Relaxed surfaces of KNbN2 (I-42d)

Miller indices refer to the conventional cell with roughly a = 5.8 Å, c = 8.7 Å. A slab's termination, or an adsorbate's site, needn't be the most stable one. Unless it was free, the lattice is the bulk crystal's, which may come from another functional.

A (101) slab (12 K, 24 N and 12 Nb atoms), relaxed in r2SCAN with the first 18 atoms held:
48
Lattice="5.958 0 0 -0.2426 10.1757 0 0 0 30.044" pbc="T T F"
N 2.706 4.391 12.608
N 5.563 9.479 12.608
K 0.121 3.278 13.212
K 2.979 8.366 13.212
Nb 3.1 4.952 14.419
Nb 0 10.039 14.419
N 2.066 0.513 14.458
N 4.924 5.601 14.458
N 5.045 1.295 15.022
N 1.945 6.383 15.022
Nb 3.222 1.537 15.626
N 2.827 3.432 15.586
Nb 0.121 6.625 15.626
N 5.685 8.52 15.586
K 0.243 3.21 16.833
K 3.1 8.298 16.833
N 2.948 0.908 17.436
N 5.806 5.996 17.436
K 0.085 7.544 7.553
N 2.879 8.079 7.794
K 3.087 0.555 8.487
Nb 3.057 7.665 9.523
Nb 0.23 2.671 9.604
N 5.633 0.901 9.698
N 2.516 5.757 9.852
N 4.982 7.976 9.994
N 2.018 2.699 10.127
N 1.885 8.968 10.537
N 5.054 3.795 10.598
Nb 0.027 9.393 10.706
Nb 3.105 4.24 10.754
K 0.273 6.204 11.763
K 3.385 1.076 11.979
K 3.058 5.148 17.861
K 0.148 9.932 18.239
Nb 3.229 1.615 19.193
Nb 0.108 6.56 19.294
N 5.131 2.174 19.365
N 1.851 7.266 19.435
N 2.041 3.187 19.495
N 4.879 7.962 19.777
N 2.75 0.261 20.374
Nb 0.391 3.178 20.356
Nb 3.07 8.47 20.474
N 5.82 4.968 20.555
K 3.098 5.312 21.393
N 3.01 7.908 22.163
K 0.087 8.215 22.379

A (101) slab (12 K, 24 N and 12 Nb atoms), relaxed in r2SCAN with the first 18 atoms held:
48
Lattice="5.8354 0 0 0 10.3894 0 0 0 30.044" pbc="T T F"
N 0.682 0.209 12.608
N 3.6 5.403 12.608
K 0 3.695 13.212
K 2.918 8.89 13.212
Nb 0 0.278 14.419
Nb 2.918 5.473 14.419
N 4.377 1.55 14.458
N 1.459 6.745 14.458
N 2.236 3.765 15.022
N 5.154 8.959 15.022
N 1.459 0.784 15.586
Nb 2.918 2.056 15.626
N 4.377 5.979 15.586
Nb 0 7.251 15.626
K 0 3.834 16.833
K 2.918 9.029 16.833
N 3.6 2.126 17.436
N 0.682 7.321 17.436
N 3.476 8.681 7.946
K 3.274 1 8.078
K 0.091 7.648 8.26
Nb 0.092 3.546 9.617
Nb 2.935 8.672 9.643
N 1.468 10.037 9.678
N 4.705 4.957 9.752
N 5.126 1.952 10.14
N 2.233 6.868 10.226
N 1.64 3.842 10.63
Nb 0.023 0.156 10.788
Nb 3.025 5.278 10.769
N 4.473 9.251 10.775
K 2.95 1.775 11.957
K 0.028 7.099 11.957
K 0.028 0.431 18.087
K 2.95 5.754 18.087
Nb 3.025 2.251 19.275
Nb 0.023 7.373 19.256
N 4.473 8.668 19.269
N 1.64 3.687 19.414
N 2.233 0.661 19.818
N 5.126 5.577 19.905
N 4.705 2.573 20.292
Nb 0.092 3.983 20.427
N 1.468 7.882 20.366
Nb 2.935 9.246 20.401
K 0.091 10.27 21.784
K 3.274 6.53 21.966
N 3.476 9.238 22.098

A (101) slab (6 K, 12 N and 6 Nb atoms), relaxed in r2SCAN with the first 8 atoms held:
24
Lattice="5.8354 0 0 -2.9177 5.1947 0 0 0 28.837" pbc="T T F"
Nb 0 0.278 12.608
N 4.377 1.55 12.647
N 2.236 3.765 13.212
N 1.459 0.784 13.776
Nb 2.918 2.056 13.815
K 0 3.834 15.022
N 3.6 2.126 15.626
K 0 0.417 16.229
Nb 0.075 3.669 7.836
N -1.255 4.972 7.91
N -0.501 2.085 8.64
N 1.548 4.229 8.83
Nb 0.127 0.27 9
K 2.953 1.984 10.054
N 0.723 0.182 10.771
K 0.012 3.714 11.43
Nb 2.86 2.199 17.472
N 1.477 3.523 17.528
N 2.136 0.526 18.093
N 4.277 2.643 18.693
Nb -0.072 3.968 18.709
K -0.154 0.283 19.604
N 0.531 4.186 20.419
K 2.724 1.841 20.828

A (111) slab (12 K, 24 N and 12 Nb atoms), relaxed in r2SCAN with the first 16 atoms held:
48
Lattice="8.2526 0 0 -4.1263 9.5349 0 0 0 25.8504" pbc="T T F"
N 4.676 0.314 11.5
Nb 0 3.875 11.53
K 4.126 3.875 11.53
N 6.739 2.668 11.561
N -2.613 7.018 12.43
K 2.063 1.044 12.46
Nb 6.189 1.044 12.46
N 3.577 9.373 12.491
N 0.549 4.188 13.36
N 2.613 6.543 13.421
K 0 7.749 13.39
Nb 4.126 7.749 13.39
N 5.64 1.358 14.29
K -2.063 4.919 14.32
Nb 2.063 4.919 14.32
N 3.577 3.713 14.351
K -0.237 6.119 7.905
N 0.732 2.417 7.956
N 2.272 5.154 8.187
Nb 3.022 6.829 8.254
K 6.348 2.882 8.668
N 1.735 8.21 8.741
Nb 2.136 3.073 8.776
N 3.715 1.627 8.876
N 4.45 6.644 9.489
K 0.311 0.236 9.604
Nb 0.183 9.507 9.611
N -1.332 8.358 9.812
N -0.82 5.395 10.543
Nb -2.155 6.807 10.589
N 1.553 3.194 10.658
K 1.664 6.702 11.02
K 0.123 1.863 15.071
Nb 4.161 2.052 15.262
N -1.004 6.878 15.32
N 4.564 8.096 15.295
N 2.834 0.631 15.379
Nb -1.887 8.399 16.037
N 1.519 5.565 16.143
K 2.139 9.003 16.451
K 4.183 5.592 16.94
Nb -0.246 6.141 16.87
N 4.707 2.421 17.103
N -1.365 4.617 17.289
N -0.622 1.686 17.676
N -1.052 7.801 17.698
Nb 6.373 2.903 17.965
K 2.158 1.54 18.147

A (114) slab (12 K, 24 N and 12 Nb atoms), relaxed in r2SCAN with the first 18 atoms held:
48
Lattice="8.2526 0 0 4.1263 9.3047 0 0 0 26.5504" pbc="T T F"
N 6.739 1.002 11.147
N 4.676 4.799 11.592
K 4.126 1.985 11.846
Nb 8.253 1.985 11.846
N 7.703 3.824 12.1
N 9.766 7.621 12.545
Nb 6.189 4.808 12.799
K 10.316 4.808 12.799
N 6.739 6.647 13.053
N 0.549 1.139 13.498
K 4.126 7.63 13.752
Nb 8.253 7.63 13.752
N 3.577 0.164 14.005
N 5.64 3.961 14.451
Nb 2.063 1.148 14.705
K 6.189 1.148 14.705
N 2.613 2.987 14.958
N 8.802 6.784 15.404
N 8.799 2.963 8.242
K 12.12 9.27 8.206
N 2.338 0.43 8.312
Nb 7.193 8.053 8.449
Nb 2.08 2.467 8.947
N 3.427 4.164 9.014
N 5.948 6.676 8.993
K 6.227 3.012 9.055
N 8.592 8.247 9.711
K 8.795 5.331 9.837
Nb 4.312 5.63 9.845
N 11.412 7.174 10.135
N 1.616 2.053 10.799
Nb 10.174 8.417 10.886
K 5.954 8.577 11.311
K 8.252 4.032 15.323
Nb 4.148 3.922 15.64
N 3.57 5.729 15.699
N 11.198 8.565 15.766
Nb 10.574 6.919 16.441
N 1.556 0.346 16.473
K 6.215 6.513 16.634
K 4.314 0.227 17.244
Nb 12.143 9.167 17.289
N 4.588 3.148 17.391
N 7.378 4.37 17.905
N 7.139 1.442 17.971
K 1.609 2.921 17.954
N 11.43 7.55 18.099
Nb 6.257 3.093 18.375

A (100) slab (8 K, 16 N and 8 Nb atoms), relaxed in r2SCAN with the first 14 atoms held:
32
Lattice="5.8354 0 0 0 8.5958 0 0 0 27.2309" pbc="T T F"
N 1.459 1.074 11.475
Nb 2.918 0 12.157
Nb 0 2.149 12.157
K 2.918 4.298 12.157
K 0 6.447 12.157
N 4.377 1.074 12.838
N 0.682 3.223 13.615
N 2.236 7.521 13.615
N 4.377 5.372 14.393
K 0 0 15.074
K 2.918 2.149 15.074
Nb 0 4.298 15.074
Nb 2.918 6.447 15.074
N 1.459 5.372 15.756
K 5.754 7.489 7.622
N 2.569 7.739 7.978
N 4.4 5.267 8.512
Nb 5.772 4.259 9.221
Nb 2.93 6.491 9.211
K 3.073 1.471 9.25
N 1.288 5.413 9.734
N 5.118 3.279 10.704
N 3.59 7.477 10.764
N 5.163 3.18 16.467
N 3.636 7.577 16.527
N 1.63 1.115 17.497
Nb 5.823 2.193 18.02
K 5.68 5.769 17.98
Nb 2.981 8.557 18.01
N 4.353 0.969 18.719
N 0.348 3.441 19.252
K 2.999 3.191 19.609
